Relaxed structures from a DFT study of interstitial H in a stack of monoclinic ZrO2(010) between TiN(001) electrodes with 5.5 more O per nm²

They can include metastable forms and reference structures, such as a clean host or a free molecule. Learned potentials proposed many of the starting structures, and made any amorphous part.

A periodic cell (HN60O124Ti60Zr56), relaxed in r2SCAN:
301
Lattice="10.6607 0 0 3.6445 10.1684 0 0.5174 -0.2549 30.6042" pbc="T T T"
Ti 5.835 7.72 0.014
N 11.243 2.271 0.124
N 11.955 6.416 0.147
Ti 9.87 6.668 0.067
N 6.119 9.86 0.115
N 8.933 0.436 0.209
N 4.837 1.329 0.155
N 7.212 3.05 0.169
N 3.05 3.912 0.201
N 5.408 5.639 0.195
N 7.842 7.253 0.235
N 3.676 8.157 0.2
N 10.227 8.96 0.235
N 9.566 4.709 0.258
Ti 11.32 2.169 2.143
N 0.36 0.101 2.233
Ti 8.974 0.516 2.211
N 6.88 0.939 2.207
Ti 4.795 1.364 2.188
N 2.731 1.781 2.199
N 9.258 2.607 2.216
Ti 7.204 3.036 2.224
N 5.115 3.485 2.175
Ti 3.033 3.849 2.229
N 11.652 4.306 2.176
N 7.496 5.158 2.227
N 3.365 6.042 2.188
N 9.9 6.838 2.22
N 5.758 7.738 2.197
Ti 3.684 8.211 2.219
N 12.278 8.555 2.205
N 8.147 9.405 2.167
Ti 6.054 9.902 2.186
Ti 9.579 4.684 2.264
Ti 5.42 5.601 2.263
Ti 11.97 6.434 2.255
Ti 7.835 7.269 2.276
Ti 10.226 8.998 2.27
N 4.803 1.36 4.315
Ti 2.734 1.774 4.331
N 11.335 2.202 4.324
N 7.196 3.053 4.328
Ti 5.112 3.473 4.328
N 3.052 3.898 4.331
Ti 11.663 4.293 4.309
Ti 7.5 5.159 4.346
N 5.434 5.609 4.339
Ti 3.366 6.027 4.307
N 11.964 6.431 4.337
Ti 9.895 6.847 4.35
Ti 5.746 7.741 4.321
N 3.682 8.153 4.348
N 10.206 8.982 4.344
Ti 8.135 9.421 4.288
N 6.065 9.843 4.321
Ti 0.346 0.112 4.386
N 8.946 0.517 4.358
Ti 6.884 0.941 4.361
Ti 9.274 2.613 4.362
N 9.583 4.729 4.351
N 7.82 7.29 4.353
Ti 12.28 8.574 4.37
Ti 4.786 1.331 6.431
N 2.747 1.781 6.444
Ti 7.212 3.059 6.426
Ti 3.042 3.908 6.448
Ti 9.593 4.697 6.434
Ti 5.416 5.641 6.421
Ti 11.995 6.407 6.424
Ti 7.795 7.324 6.427
Ti 10.166 9.004 6.431
N 0.332 0.101 6.517
Ti 8.941 0.56 6.467
N 6.873 0.945 6.488
Ti 11.354 2.227 6.493
N 9.274 2.623 6.529
N 5.13 3.488 6.451
N 11.659 4.319 6.498
N 7.508 5.179 6.462
N 3.368 6.03 6.487
N 9.888 6.85 6.489
N 5.74 7.734 6.49
Ti 3.692 8.122 6.455
N 12.269 8.576 6.51
N 8.126 9.412 6.454
Ti 6.073 9.841 6.468
N 4.836 1.433 8.411
N 3.114 3.878 8.447
N 5.452 5.598 8.434
N 11.955 6.485 8.428
N 5.977 9.847 8.44
N 11.401 2.186 8.461
N 7.197 3.069 8.496
N 9.556 4.725 8.464
N 7.842 7.295 8.499
N 10.174 8.97 8.456
Ti 6.849 1.001 8.631
Ti 5.139 3.512 8.577
Ti 9.909 6.759 8.6
N 3.661 8.129 8.585
Ti 12.234 8.514 8.642
Ti 0.328 0.168 8.703
N 8.905 0.561 8.67
Ti 7.447 5.197 8.724
Ti 5.711 7.771 8.789
Ti 9.305 2.753 8.931
Ti 3.34 6.025 8.929
Ti 2.901 1.63 9.03
Ti 11.753 4.281 8.97
Ti 8.266 9.215 9.028
O 3.719 0.377 10.299
O 2.076 5.181 10.361
O 5.092 3.413 10.537
O 10.656 3.558 10.46
O 7.462 5.121 10.546
O 10.137 6.237 10.509
O 6.11 8.123 10.531
O 10.779 0.568 10.6
O 6.715 0.859 10.561
O 4.304 6.135 10.609
O 11.976 8.63 10.598
O 2.483 2.502 10.693
O 8.96 8.579 10.721
O 8.518 2.548 10.886
Zr 8.751 0.432 11.234
Zr 3.534 4.409 11.548
Zr 9.121 4.626 11.536
Zr 11.555 2.141 11.948
Zr 6.369 2.494 11.893
Zr 10.651 7.542 11.904
Zr 7.932 9.747 11.966
Zr 5.293 7.195 12.127
O 9.989 1.048 12.901
O 4.88 1.266 12.851
O 9.152 6.229 12.854
O 3.74 6.012 12.98
O 7.462 1.087 13.118
O 2.272 3.587 13.074
O 10.346 3.588 13.09
O 4.991 3.668 13.138
O 7.668 3.691 13.089
O 2.115 0.973 13.182
O 4.236 8.538 13.2
O 6.826 8.593 13.184
O 9.542 8.778 13.203
O 12.309 8.954 13.172
O 11.702 6.383 13.31
H 13.027 9.635 13.264
O 6.443 6.15 13.391
Zr 3.578 2.283 14.161
Zr 8.913 2.316 14.155
Zr 8.099 7.262 14.227
Zr 13.412 7.293 14.162
Zr 6.226 4.536 14.635
Zr 11.565 4.605 14.575
Zr 5.401 9.6 14.611
Zr 10.738 9.705 14.673
O 3.465 0.561 15.311
O 8.751 0.635 15.378
O 7.895 5.643 15.424
O 2.524 5.67 15.406
O 10.151 3.226 15.649
O 2.131 3.179 15.683
O 4.787 3.178 15.684
O 7.468 3.153 15.72
O 3.926 8.272 15.715
O 9.271 8.287 15.708
O 11.918 8.308 15.724
O 6.598 8.262 15.761
O 0.784 0.601 15.985
O 6.094 0.625 16.018
O 5.24 5.67 16.037
O 10.567 5.703 15.992
Zr 3.558 4.572 16.787
Zr 8.917 4.561 16.806
Zr 8.034 9.653 16.792
Zr 13.381 9.661 16.78
Zr 6.192 2.303 17.241
Zr 11.537 2.287 17.203
Zr 5.335 7.37 17.238
Zr 10.676 7.381 17.224
O 4.473 1.212 17.931
O 9.819 1.221 17.924
O 3.625 6.288 17.944
O 8.973 6.289 17.945
O 2.301 3.671 18.259
O 4.969 3.686 18.341
O 7.636 3.677 18.282
O 10.312 3.682 18.322
O 4.118 8.774 18.343
O 6.785 8.763 18.285
O 9.452 8.773 18.337
O 12.118 8.766 18.268
O 1.811 1.202 18.657
O 7.137 1.208 18.674
O 6.29 6.288 18.685
O 11.623 6.291 18.672
Zr 3.526 2.289 19.393
Zr 8.868 2.286 19.391
Zr 8.014 7.371 19.397
Zr 13.343 7.38 19.396
Zr 6.241 4.577 19.846
Zr 11.569 4.58 19.832
Zr 5.386 9.659 19.841
Zr 10.716 9.659 19.837
O 3.469 0.569 20.534
O 8.801 0.571 20.53
O 2.638 5.649 20.532
O 7.97 5.647 20.536
O 2.135 3.186 20.939
O 4.8 3.182 20.879
O 10.125 3.19 20.866
O 3.952 8.266 20.883
O 6.613 8.264 20.947
O 9.281 8.265 20.88
O 11.946 8.267 20.937
O 7.469 3.188 20.968
O 0.785 0.584 21.27
O 6.142 0.566 21.294
O 5.308 5.648 21.308
O 10.629 5.652 21.295
Zr 3.578 4.571 22.007
Zr 8.908 4.569 22.02
Zr 8.048 9.652 22.005
Zr 13.389 9.665 21.999
Zr 6.193 2.303 22.445
Zr 11.516 2.317 22.435
Zr 10.67 7.379 22.433
Zr 5.349 7.372 22.457
O 4.489 1.198 23.145
O 8.941 6.302 23.148
O 9.804 1.21 23.185
O 3.62 6.289 23.154
O 2.308 3.703 23.493
O 7.657 3.692 23.547
O 10.314 3.703 23.536
O 4.095 8.758 23.528
O 6.768 8.752 23.486
O 9.434 8.762 23.536
O 12.097 8.777 23.469
O 4.983 3.681 23.558
O 1.827 1.213 23.809
O 7.158 1.246 23.885
O 6.269 6.279 23.932
O 11.632 6.294 23.88
Zr 3.523 2.288 24.589
Zr 8.892 2.315 24.649
Zr 7.975 7.351 24.614
Zr 13.309 7.358 24.595
Zr 5.315 9.712 25.024
Zr 10.679 9.698 24.982
Zr 6.275 4.548 25.111
Zr 11.602 4.608 25.087
O 3.34 0.596 25.739
O 7.923 5.703 25.833
O 8.643 0.684 25.88
O 2.62 5.673 25.878
O 4.829 3.12 26.086
O 2.19 3.159 26.141
O 10.213 3.268 26.057
O 3.847 8.291 26.054
O 9.203 8.272 26.093
O 11.893 8.369 26.091
O 6.496 8.324 26.184
O 5.883 0.525 26.346
O 11.25 0.666 26.311
O 7.522 3.225 26.311
O 10.573 5.827 26.412
O 5.202 5.594 26.473
Zr 7.898 9.634 27.219
Zr 13.32 9.667 27.246
Zr 3.612 4.413 27.29
Zr 9.079 4.666 27.281
Zr 5.124 7.33 27.532
Zr 6.207 2.107 27.564
Zr 11.56 2.251 27.642
Zr 10.591 7.64 27.601
O 4.428 1.126 28.378
O 4.212 8.928 28.466
O 10.029 3.314 28.587
O 2.056 3.793 28.634
O 12.261 8.389 28.646
O 2.08 0.819 28.674
O 7.439 0.969 28.698
O 10.206 0.977 28.697
O 5.272 3.512 28.708
O 3.896 5.996 28.671
O 9.157 8.788 28.673
O 7.769 4.84 28.772
O 10.143 6.162 28.823
O 6.583 7.631 28.795
Ti 0.755 -0.107 29.967
Ti 3.358 1.24 30.055
Ti 9.795 2.407 30.263
Ti 7.388 0.777 30.493
Ti 12.293 4.027 30.529
Ti 7.957 4.9 30.534
Ti 5.516 3.351 30.585
Ti 3.886 5.908 30.582
Ti 12.676 8.315 30.557
Ti 8.81 9.031 30.599

A periodic cell (HN60O124Ti60Zr56), relaxed in r2SCAN:
301
Lattice="10.6607 0 0 3.6445 10.1684 0 0.5174 -0.2549 30.6042" pbc="T T T"
Ti 5.834 7.71 0.016
Ti 8.29 9.28 0
N 11.248 2.259 0.122
N 11.954 6.406 0.146
Ti 9.868 6.66 0.069
N 6.115 9.853 0.115
N 8.932 0.428 0.205
N 4.834 1.32 0.155
N 7.211 3.041 0.167
N 3.05 3.9 0.202
N 5.407 5.629 0.197
N 7.841 7.244 0.236
N 3.677 8.147 0.199
N 10.224 8.951 0.231
N 9.566 4.7 0.257
Ti 11.321 2.159 2.147
N 0.36 0.09 2.231
Ti 8.975 0.505 2.208
N 6.88 0.927 2.205
Ti 4.794 1.355 2.187
N 2.732 1.77 2.203
N 9.259 2.596 2.209
Ti 7.203 3.026 2.225
N 5.115 3.474 2.176
Ti 3.034 3.838 2.233
N 11.652 4.296 2.177
N 7.496 5.148 2.228
N 3.365 6.031 2.189
N 9.899 6.826 2.219
N 5.758 7.727 2.199
Ti 3.684 8.199 2.22
N 12.278 8.544 2.2
N 8.146 9.394 2.168
Ti 6.054 9.892 2.187
Ti 9.578 4.674 2.264
Ti 5.42 5.589 2.263
Ti 11.969 6.421 2.255
Ti 7.833 7.257 2.277
Ti 10.225 8.988 2.269
N 4.805 1.345 4.318
Ti 2.734 1.761 4.335
N 11.336 2.19 4.326
N 7.198 3.039 4.329
Ti 5.114 3.458 4.332
N 3.052 3.885 4.332
Ti 11.662 4.282 4.312
N 5.435 5.596 4.339
Ti 3.366 6.015 4.308
N 11.963 6.419 4.337
Ti 9.894 6.835 4.348
Ti 5.747 7.73 4.322
N 3.682 8.14 4.348
N 10.206 8.969 4.346
Ti 8.136 9.409 4.289
N 6.065 9.831 4.323
Ti 0.347 0.099 4.384
N 8.946 0.505 4.352
Ti 6.885 0.927 4.355
Ti 9.273 2.603 4.354
N 9.582 4.717 4.354
Ti 7.501 5.147 4.351
N 7.82 7.278 4.357
Ti 12.278 8.56 4.36
Ti 4.794 1.307 6.438
Ti 7.221 3.033 6.427
Ti 3.046 3.889 6.442
Ti 9.589 4.689 6.444
Ti 5.418 5.631 6.425
Ti 11.989 6.399 6.425
Ti 7.798 7.318 6.435
Ti 10.172 8.988 6.434
N 0.333 0.086 6.518
Ti 8.942 0.542 6.466
N 6.877 0.926 6.489
N 2.748 1.765 6.455
Ti 11.343 2.21 6.493
N 9.274 2.61 6.512
N 5.136 3.467 6.453
N 11.659 4.305 6.512
N 7.506 5.165 6.467
N 3.368 6.016 6.487
N 9.886 6.839 6.49
N 5.739 7.723 6.49
Ti 3.689 8.111 6.454
N 12.27 8.559 6.501
N 8.127 9.398 6.455
Ti 6.07 9.828 6.472
N 4.851 1.406 8.411
N 3.12 3.857 8.439
N 5.457 5.579 8.423
N 11.952 6.47 8.422
N 5.971 9.832 8.44
N 11.39 2.167 8.474
N 7.209 3.043 8.514
N 9.537 4.714 8.464
N 7.835 7.294 8.515
N 10.177 8.959 8.468
N 8.915 0.554 8.608
Ti 5.148 3.474 8.562
Ti 9.91 6.748 8.634
N 3.66 8.112 8.589
Ti 0.299 0.165 8.711
Ti 6.886 0.961 8.664
Ti 7.437 5.19 8.712
Ti 12.242 8.493 8.665
Ti 5.705 7.782 8.796
Ti 11.766 4.275 8.924
Ti 3.348 5.997 8.918
Ti 2.889 1.625 9.011
Ti 9.276 2.724 8.983
Ti 8.268 9.23 9.04
O 3.706 0.395 10.284
O 2.077 5.168 10.344
O 10.634 3.599 10.443
O 5.081 3.365 10.536
O 10.126 6.267 10.509
O 10.725 0.543 10.645
O 6.789 0.826 10.606
O 7.418 5.101 10.551
O 4.339 6.043 10.593
O 6.036 8.141 10.56
O 11.993 8.595 10.57
O 2.443 2.528 10.667
O 8.916 8.615 10.75
O 8.546 2.54 10.941
Zr 8.761 0.294 11.471
Zr 3.513 4.351 11.523
Zr 9.091 4.681 11.534
Zr 11.435 2.28 11.856
Zr 6.408 2.502 11.857
Zr 10.582 7.617 11.954
Zr 7.827 9.767 11.992
Zr 5.239 7.127 12.119
H 1.484 0.009 12.221
O 2.033 0.622 12.753
O 4.822 1.307 12.81
O 9.085 6.292 12.83
O 3.627 6.018 12.93
O 10.048 1.141 12.975
O 12.057 8.879 13.045
O 2.254 3.407 13.091
O 5 3.702 13.144
O 7.665 3.708 13.106
O 10.325 3.688 13.083
O 4.162 8.539 13.132
O 7.454 1.118 13.158
O 6.75 8.534 13.194
O 9.402 8.829 13.243
O 11.626 6.318 13.308
O 6.401 6.136 13.411
Zr 13.289 7.375 14.064
Zr 3.673 2.342 14.221
Zr 8.922 2.344 14.175
Zr 8.061 7.288 14.235
Zr 6.247 4.544 14.643
Zr 11.57 4.627 14.585
Zr 5.329 9.506 14.621
Zr 10.751 9.704 14.629
O 3.394 0.547 15.159
O 8.723 0.653 15.404
O 7.907 5.65 15.426
O 2.531 5.703 15.365
O 2.16 3.19 15.702
O 4.796 3.206 15.683
O 7.474 3.164 15.747
O 10.163 3.235 15.655
O 3.906 8.269 15.672
O 9.258 8.29 15.722
O 11.913 8.31 15.696
O 6.573 8.271 15.769
O 0.786 0.605 15.955
O 6.036 0.655 15.964
O 10.578 5.704 16.016
O 5.25 5.673 16.065
Zr 3.537 4.623 16.779
Zr 8.918 4.572 16.82
Zr 8.019 9.678 16.757
Zr 13.37 9.675 16.764
Zr 6.195 2.298 17.241
Zr 11.539 2.299 17.199
Zr 10.661 7.401 17.22
Zr 5.323 7.37 17.256
O 4.436 1.232 17.88
O 9.82 1.228 17.917
O 3.602 6.31 17.943
O 8.965 6.305 17.948
O 12.102 8.781 18.25
O 2.296 3.694 18.261
O 4.97 3.687 18.332
O 7.639 3.686 18.294
O 10.314 3.688 18.322
O 4.106 8.788 18.332
O 6.777 8.777 18.27
O 9.428 8.804 18.324
O 1.805 1.216 18.649
O 7.126 1.212 18.666
O 6.277 6.303 18.695
O 11.605 6.313 18.68
Zr 3.521 2.309 19.386
Zr 8.871 2.293 19.392
Zr 8.003 7.391 19.396
Zr 13.324 7.403 19.402
Zr 6.24 4.58 19.847
Zr 11.566 4.595 19.831
Zr 5.381 9.674 19.834
Zr 10.704 9.667 19.836
O 3.474 0.579 20.514
O 8.796 0.576 20.521
O 2.635 5.664 20.527
O 7.965 5.659 20.533
O 2.135 3.197 20.932
O 4.797 3.192 20.872
O 10.122 3.201 20.863
O 3.946 8.28 20.877
O 6.606 8.279 20.941
O 9.276 8.275 20.872
O 11.937 8.278 20.931
O 7.468 3.194 20.968
O 0.784 0.596 21.265
O 6.139 0.576 21.29
O 5.307 5.656 21.308
O 10.626 5.661 21.298
Zr 3.576 4.582 22.006
Zr 8.904 4.58 22.021
Zr 8.042 9.664 22.003
Zr 13.386 9.676 22.001
Zr 6.191 2.312 22.447
Zr 11.514 2.329 22.435
Zr 10.665 7.387 22.436
Zr 5.345 7.381 22.457
O 4.481 1.21 23.136
O 3.615 6.3 23.149
O 8.936 6.313 23.146
O 9.799 1.221 23.178
O 2.304 3.712 23.488
O 7.654 3.701 23.544
O 10.31 3.712 23.533
O 4.091 8.768 23.524
O 6.765 8.76 23.481
O 9.43 8.774 23.531
O 12.094 8.784 23.464
O 4.979 3.69 23.554
O 1.82 1.221 23.808
O 7.153 1.253 23.884
O 6.264 6.289 23.931
O 11.627 6.303 23.88
Zr 3.519 2.297 24.59
Zr 7.97 7.36 24.618
Zr 13.305 7.365 24.598
Zr 8.888 2.323 24.652
Zr 5.311 9.719 25.025
Zr 10.675 9.704 24.984
Zr 6.273 4.555 25.113
Zr 11.599 4.616 25.089
O 3.339 0.602 25.733
O 7.921 5.709 25.832
O 8.643 0.688 25.875
O 2.618 5.678 25.875
O 4.829 3.124 26.083
O 2.188 3.164 26.138
O 10.212 3.273 26.056
O 3.845 8.296 26.051
O 9.203 8.28 26.09
O 11.889 8.374 26.089
O 6.493 8.331 26.184
O 5.881 0.533 26.344
O 11.247 0.67 26.311
O 7.522 3.228 26.307
O 10.571 5.833 26.411
O 5.198 5.599 26.47
Zr 7.896 9.645 27.22
Zr 3.613 4.413 27.293
Zr 9.082 4.67 27.285
Zr 13.316 9.669 27.25
Zr 5.121 7.332 27.534
Zr 6.209 2.112 27.568
Zr 11.561 2.251 27.645
Zr 10.588 7.643 27.606
O 4.429 1.134 28.376
O 4.208 8.927 28.465
O 10.029 3.312 28.586
O 2.058 3.789 28.633
O 12.26 8.386 28.643
O 2.083 0.811 28.669
O 7.438 0.964 28.694
O 10.207 0.977 28.698
O 5.27 3.516 28.706
O 3.895 5.994 28.67
O 9.148 8.788 28.671
O 7.766 4.831 28.772
O 10.137 6.16 28.82
O 6.58 7.618 28.797
Ti 0.756 -0.112 29.971
Ti 3.352 1.237 30.058
Ti 9.796 2.399 30.265
Ti 7.389 0.769 30.492
Ti 12.294 4.019 30.534
Ti 7.956 4.89 30.534
Ti 5.514 3.343 30.588
Ti 3.884 5.9 30.584
Ti 12.676 8.307 30.564

A periodic cell (HN60O124Ti60Zr56), relaxed in HSE06:
301
Lattice="10.6607 0 0 3.6445 10.1684 0 0.5174 -0.2549 30.6042" pbc="T T T"
Ti 4.977 3.645 0.011
Ti 3.358 6.171 0.005
Ti 8.298 9.217 0.007
Ti 9.861 6.651 0.087
Ti 5.81 7.695 0.053
N 6.145 9.85 0.117
N 8.918 0.418 0.212
N 4.844 1.315 0.173
N 11.164 2.311 0.154
N 7.196 3.054 0.196
N 3.037 3.927 0.221
N 5.387 5.636 0.212
N 11.944 6.41 0.164
N 3.661 8.153 0.22
N 10.218 8.945 0.242
N 9.541 4.706 0.27
N 7.841 7.244 0.253
Ti 11.282 2.156 2.145
N 0.353 0.092 2.24
Ti 8.949 0.514 2.212
N 6.865 0.938 2.208
Ti 4.8 1.346 2.197
N 2.72 1.769 2.206
N 9.235 2.607 2.224
N 5.096 3.483 2.18
N 11.641 4.304 2.175
N 7.478 5.159 2.239
N 3.352 6.047 2.19
N 9.892 6.826 2.226
N 5.742 7.733 2.205
Ti 3.671 8.241 2.227
N 12.271 8.548 2.204
N 8.134 9.393 2.167
Ti 6.06 9.918 2.208
Ti 7.202 3.025 2.25
Ti 2.993 3.806 2.26
Ti 9.587 4.676 2.302
Ti 5.383 5.6 2.305
Ti 11.965 6.432 2.284
Ti 7.834 7.265 2.314
Ti 10.206 8.993 2.297
N 8.931 0.51 4.345
N 4.787 1.352 4.322
Ti 2.72 1.755 4.338
N 11.326 2.192 4.319
N 7.179 3.049 4.326
Ti 5.093 3.474 4.323
N 3.044 3.888 4.328
Ti 11.659 4.269 4.311
Ti 7.476 5.153 4.345
Ti 3.367 6.026 4.303
N 11.948 6.418 4.335
Ti 9.878 6.845 4.345
Ti 5.744 7.728 4.321
N 3.669 8.146 4.346
Ti 8.141 9.403 4.289
N 6.05 9.832 4.33
Ti 0.311 0.108 4.391
Ti 6.885 0.931 4.37
Ti 9.258 2.596 4.36
N 9.568 4.72 4.35
N 5.426 5.604 4.35
N 7.811 7.279 4.37
Ti 12.257 8.576 4.365
N 10.197 8.971 4.355
Ti 8.907 0.561 6.441
Ti 4.782 1.312 6.439
N 2.733 1.766 6.434
Ti 7.215 3.054 6.397
N 5.124 3.487 6.441
Ti 3.014 3.886 6.409
Ti 9.609 4.685 6.395
Ti 5.39 5.648 6.397
Ti 11.993 6.39 6.387
Ti 7.791 7.314 6.421
Ti 3.687 8.109 6.436
Ti 10.13 8.97 6.422
N 0.305 0.097 6.505
N 6.854 0.942 6.5
Ti 11.321 2.221 6.468
N 9.257 2.61 6.501
N 11.652 4.302 6.502
N 7.501 5.159 6.466
N 3.359 6.026 6.483
N 9.887 6.823 6.482
N 5.723 7.732 6.509
N 12.261 8.559 6.503
N 8.11 9.403 6.46
Ti 6.082 9.828 6.477
N 4.829 1.488 8.39
N 11.352 2.176 8.446
N 3.11 3.849 8.406
N 9.57 4.692 8.447
N 5.439 5.598 8.428
N 11.954 6.452 8.414
N 5.892 9.88 8.429
N 7.194 3.05 8.494
Ti 5.087 3.54 8.548
N 7.865 7.255 8.513
N 10.172 8.911 8.45
N 8.88 0.575 8.616
Ti 6.883 1.078 8.605
Ti 9.945 6.646 8.628
N 3.643 8.116 8.562
Ti 12.233 8.461 8.616
Ti 0.277 0.193 8.675
Ti 7.448 5.146 8.695
Ti 5.649 7.731 8.779
Ti 11.77 4.255 8.915
Ti 3.334 6.001 8.901
Ti 2.933 1.545 9.004
Ti 9.328 2.729 8.985
Ti 8.355 9.072 9.056
O 3.786 0.289 10.223
O 2.12 5.102 10.318
O 5.072 3.449 10.531
O 10.667 3.562 10.45
O 7.509 5.037 10.516
O 10.167 6.222 10.517
O 6.066 8.111 10.505
O 11.955 8.612 10.527
O 10.687 0.567 10.611
O 6.731 0.866 10.563
O 4.291 6.18 10.615
O 2.475 2.39 10.651
O 8.975 8.551 10.773
O 8.552 2.512 10.934
Zr 8.666 0.323 11.309
Zr 9.147 4.63 11.545
Zr 3.566 4.494 11.574
Zr 6.39 2.539 11.836
Zr 11.58 2.155 11.864
Zr 10.613 7.574 11.964
Zr 7.919 9.782 11.962
Zr 5.233 7.291 12.136
O 4.873 1.317 12.789
O 9.121 6.259 12.845
O 10.06 0.983 12.973
O 2.283 3.601 13.037
O 3.698 6.132 12.964
O 12.063 8.858 13.024
H 10.361 0.064 13.15
O 7.486 1.124 13.11
O 10.328 3.523 13.088
O 4.989 3.712 13.128
O 7.653 3.715 13.094
O 2.107 1.003 13.19
O 6.77 8.631 13.158
O 4.15 8.686 13.192
O 9.427 8.809 13.236
O 11.666 6.309 13.312
O 6.389 6.208 13.391
Zr 3.581 2.305 14.135
Zr 13.3 7.407 14.111
Zr 8.868 2.362 14.208
Zr 8.06 7.293 14.216
Zr 6.223 4.57 14.614
Zr 11.586 4.616 14.563
Zr 5.436 9.628 14.645
Zr 10.772 9.699 14.611
O 3.489 0.577 15.295
O 8.767 0.642 15.357
O 2.533 5.705 15.364
O 7.907 5.653 15.396
O 2.143 3.201 15.669
O 4.794 3.209 15.661
O 7.48 3.168 15.697
O 10.147 3.247 15.656
O 3.939 8.302 15.694
O 9.289 8.283 15.707
O 11.935 8.328 15.692
O 6.618 8.284 15.758
O 0.802 0.623 15.995
O 6.118 0.627 15.999
O 5.256 5.683 16.046
O 10.59 5.701 16.011
Zr 3.559 4.613 16.752
Zr 8.93 4.597 16.805
Zr 8.078 9.667 16.78
Zr 13.404 9.683 16.772
Zr 6.194 2.302 17.225
Zr 11.548 2.313 17.204
Zr 5.339 7.382 17.236
Zr 10.685 7.392 17.213
O 4.498 1.22 17.922
O 9.839 1.236 17.918
O 3.636 6.308 17.936
O 8.989 6.309 17.942
O 2.317 3.684 18.241
O 12.137 8.768 18.243
O 4.983 3.684 18.331
O 7.65 3.68 18.263
O 10.324 3.692 18.322
O 4.135 8.783 18.336
O 6.806 8.769 18.274
O 9.472 8.779 18.333
O 1.83 1.223 18.649
O 7.155 1.221 18.661
O 6.302 6.305 18.681
O 11.635 6.309 18.671
Zr 3.536 2.305 19.378
Zr 8.873 2.296 19.38
Zr 8.017 7.385 19.394
Zr 13.348 7.391 19.388
Zr 6.247 4.592 19.837
Zr 11.579 4.599 19.828
Zr 5.403 9.681 19.833
Zr 10.727 9.68 19.832
O 3.475 0.585 20.526
O 8.804 0.584 20.523
O 2.637 5.667 20.531
O 7.968 5.66 20.532
O 2.137 3.209 20.928
O 4.8 3.205 20.873
O 10.125 3.209 20.86
O 3.956 8.289 20.874
O 6.616 8.29 20.944
O 9.284 8.286 20.872
O 11.948 8.29 20.927
O 7.468 3.209 20.96
O 0.79 0.596 21.261
O 6.14 0.58 21.28
O 5.307 5.661 21.298
O 10.627 5.662 21.286
Zr 3.587 4.585 22
Zr 8.915 4.576 22.01
Zr 8.06 9.668 21.999
Zr 13.405 9.679 21.99
Zr 6.197 2.309 22.444
Zr 11.524 2.323 22.431
Zr 10.681 7.383 22.424
Zr 5.357 7.379 22.454
O 4.5 1.21 23.14
O 8.96 6.305 23.142
O 9.82 1.219 23.174
O 3.638 6.296 23.152
O 2.318 3.7 23.484
O 7.666 3.69 23.541
O 10.323 3.7 23.529
O 6.792 8.742 23.485
O 4.117 8.76 23.524
O 9.458 8.763 23.52
O 12.12 8.769 23.46
O 4.993 3.678 23.56
O 1.834 1.219 23.809
O 7.174 1.244 23.868
O 6.285 6.283 23.926
O 11.641 6.302 23.88
Zr 3.52 2.295 24.586
Zr 8.895 2.315 24.637
Zr 7.991 7.337 24.6
Zr 13.32 7.355 24.591
Zr 5.336 9.717 25.029
Zr 10.709 9.697 24.969
Zr 6.273 4.561 25.117
Zr 11.595 4.618 25.091
O 3.354 0.601 25.726
O 7.923 5.701 25.829
O 8.666 0.678 25.856
O 2.611 5.675 25.873
O 3.863 8.289 26.048
O 4.809 3.135 26.093
O 2.175 3.173 26.144
O 10.195 3.275 26.051
O 9.24 8.267 26.067
O 11.909 8.374 26.092
O 6.517 8.337 26.209
O 5.913 0.53 26.332
O 11.276 0.657 26.322
O 7.502 3.23 26.316
O 10.568 5.813 26.429
O 5.198 5.597 26.478
Zr 7.964 9.622 27.165
Zr 13.341 9.658 27.228
Zr 3.597 4.43 27.3
Zr 9.072 4.658 27.288
Zr 6.176 2.121 27.566
Zr 11.559 2.254 27.65
Zr 5.126 7.323 27.55
Zr 10.61 7.631 27.615
O 4.428 1.063 28.38
O 4.218 8.937 28.469
O 10.04 3.32 28.59
O 2.055 3.796 28.644
O 12.261 8.406 28.648
O 2.043 0.882 28.738
O 7.394 1.021 28.727
O 10.189 0.967 28.678
O 5.243 3.485 28.728
O 3.897 5.994 28.678
O 9.146 8.746 28.658
O 7.801 4.829 28.805
O 10.176 6.173 28.846
O 6.537 7.563 28.846
Ti 0.691 -0.067 29.927
Ti 3.412 1.162 30.058
Ti 9.788 2.509 30.298
Ti 7.37 0.818 30.504
Ti 12.32 4.03 30.541
Ti 7.929 4.918 30.567
Ti 12.646 8.313 30.58
